Relaxed structures: LiTlCl2

Biaxial strain was applied to LiTlCl2 in the (010) plane. Positive strain is tensile. Indices refer to the conventional cell of the ordered crystal (Cmcm). The atoms and the rest of the lattice relaxed, so that the only stress is the imposed one.

LiTlCl2 (Cmcm), -3% biaxial strain in the (010) plane, relaxed in r2SCAN:
{"group": "Cmcm", "cell": {"a": 3.916, "b": 14.799, "c": 6.888}, "sites": [["Cl", "4a", 0, 0, 0], ["Cl", "4c", 0, 0.3071, 0.25], ["Li", "4c", 0, 0.1061, 0.75], ["Tl", "4c", 0, 0.3705, 0.75]]}

LiTlCl2 (Cmcm), -3% biaxial strain in the (010) plane, relaxed in PBEsol:
{"group": "Cmcm", "cell": {"a": 3.888, "b": 14.566, "c": 6.798}, "sites": [["Cl", "4a", 0, 0, 0], ["Cl", "4c", 0, 0.3039, 0.25], ["Li", "4c", 0, 0.1086, 0.75], ["Tl", "4c", 0, 0.3719, 0.75]]}

LiTlCl2 (Cmcm), -1.5% biaxial strain in the (010) plane, relaxed in r2SCAN:
{"group": "Cmcm", "cell": {"a": 3.977, "b": 14.575, "c": 6.994}, "sites": [["Cl", "4a", 0, 0, 0], ["Cl", "4c", 0, 0.3069, 0.25], ["Li", "4c", 0, 0.1068, 0.75], ["Tl", "4c", 0, 0.3715, 0.75]]}

LiTlCl2 (Cmcm), -1.5% biaxial strain in the (010) plane, relaxed in PBEsol:
{"group": "Cmcm", "cell": {"a": 3.948, "b": 14.339, "c": 6.903}, "sites": [["Cl", "4a", 0, 0, 0], ["Cl", "4c", 0, 0.3036, 0.25], ["Li", "4c", 0, 0.1094, 0.75], ["Tl", "4c", 0, 0.3731, 0.75]]}

LiTlCl2 (Cmcm), +1.5% biaxial strain in the (010) plane, relaxed in r2SCAN:
{"group": "Cmcm", "cell": {"a": 4.098, "b": 14.117, "c": 7.207}, "sites": [["Cl", "4a", 0, 0, 0], ["Cl", "4c", 0, 0.3065, 0.25], ["Li", "4c", 0, 0.1082, 0.75], ["Tl", "4c", 0, 0.3741, 0.75]]}

LiTlCl2 (Cmcm), +1.5% biaxial strain in the (010) plane, relaxed in PBEsol:
{"group": "Cmcm", "cell": {"a": 4.068, "b": 13.874, "c": 7.113}, "sites": [["Cl", "4a", 0, 0, 0], ["Cl", "4c", 0, 0.3032, 0.25], ["Li", "4c", 0, 0.1109, 0.75], ["Tl", "4c", 0, 0.3758, 0.75]]}

LiTlCl2 (Cmcm), +3% biaxial strain in the (010) plane, relaxed in r2SCAN:
{"group": "Cmcm", "cell": {"a": 4.158, "b": 13.882, "c": 7.314}, "sites": [["Cl", "4a", 0, 0, 0], ["Cl", "4c", 0, 0.3065, 0.75], ["Li", "4c", 0, 0.1089, 0.25], ["Tl", "4c", 0, 0.3757, 0.25]]}

LiTlCl2 (Cmcm), +3% biaxial strain in the (010) plane, relaxed in PBEsol:
{"group": "Cmcm", "cell": {"a": 4.128, "b": 13.636, "c": 7.219}, "sites": [["Cl", "4a", 0, 0, 0], ["Cl", "4c", 0, 0.3032, 0.75], ["Li", "4c", 0, 0.1116, 0.25], ["Tl", "4c", 0, 0.3775, 0.25]]}

LiTlCl2 (Cmcm), +3% biaxial strain in the (010) plane, other dimensions held, relaxed in r2SCAN:
{"group": "Cmcm", "cell": {"a": 4.158, "b": 14.348, "c": 7.314}, "sites": [["Cl", "4a", 0, 0, 0], ["Cl", "4c", 0, 0.3075, 0.25], ["Li", "4c", 0, 0.1076, 0.75], ["Tl", "4c", 0, 0.3745, 0.75]]}

LiTlCl2 (Cmcm), +3% biaxial strain in the (010) plane, other dimensions held, relaxed in PBEsol:
{"group": "Cmcm", "cell": {"a": 4.128, "b": 14.108, "c": 7.219}, "sites": [["Cl", "4a", 0, 0, 0], ["Cl", "4c", 0, 0.304, 0.25], ["Li", "4c", 0, 0.1103, 0.75], ["Tl", "4c", 0, 0.3761, 0.75]]}
